Relaxed structures: I4/mmm SrO2(001) on F-43m BN(110)

3 cells of SrO2(001) on 4 of BN(110), with [110] along [1-10]; the film is strained by +2.2% and −3.6% in the plane and +0.8% along its normal. The learned potential PET-MAD placed the film on the substrate, for up to three pairs of terminations. DFT then relaxed up to 6 Å on each side of the interface, with the rest of the substrate held and the rest of the film rigid, and the same atoms of each slab alone.

The strained slab of I4/mmm SrO2(001) alone (36 O and 18 Sr atoms), relaxed in r2SCAN+rVV10:
54
Lattice="-5.1061 0 0 -2.5531 -7.2211 0 0 0 32" pbc="T T F"
O -3.835 -6.526 6.89
O -6.388 -4.119 6.89
O -3.835 -1.712 6.89
Sr -6.387 -6.526 7.691
Sr -3.834 -4.119 7.689
Sr -1.281 -1.712 7.689
O -3.835 -6.526 8.394
O -6.389 -4.119 8.394
O -3.836 -1.712 8.394
O -6.405 -6.523 10.244
O -3.852 -4.116 10.244
O -1.299 -1.708 10.243
Sr -3.835 -6.523 10.983
Sr -6.388 -4.116 10.982
Sr -3.835 -1.709 10.982
O -6.374 -6.523 11.731
O -3.821 -4.116 11.731
O -1.268 -1.709 11.731
O -3.821 -6.523 13.576
O -6.374 -4.116 13.576
O -3.821 -1.709 13.576
Sr -6.374 -6.522 14.327
Sr -3.821 -4.115 14.327
Sr -1.268 -1.708 14.327
O -3.821 -6.523 15.078
O -6.374 -4.116 15.078
O -3.821 -1.709 15.078
O -6.374 -6.523 16.923
O -3.821 -4.116 16.923
O -1.268 -1.709 16.923
Sr -3.821 -6.522 17.674
Sr -6.374 -4.115 17.674
Sr -3.821 -1.708 17.674
O -6.374 -6.523 18.424
O -3.821 -4.116 18.424
O -1.268 -1.709 18.424
O -3.821 -6.523 20.27
O -6.374 -4.116 20.27
O -3.821 -1.709 20.27
Sr -6.386 -6.522 21.01
Sr -3.833 -4.115 21.01
Sr -1.28 -1.708 21.01
O -3.837 -6.52 21.762
O -6.39 -4.113 21.762
O -3.837 -1.706 21.762
O -6.379 -6.528 23.62
O -3.826 -4.121 23.62
O -1.273 -1.714 23.62
Sr -3.829 -6.527 24.333
Sr -6.382 -4.12 24.333
Sr -3.829 -1.713 24.333
O -6.384 -6.529 25.129
O -3.831 -4.122 25.129
O -1.278 -1.715 25.129
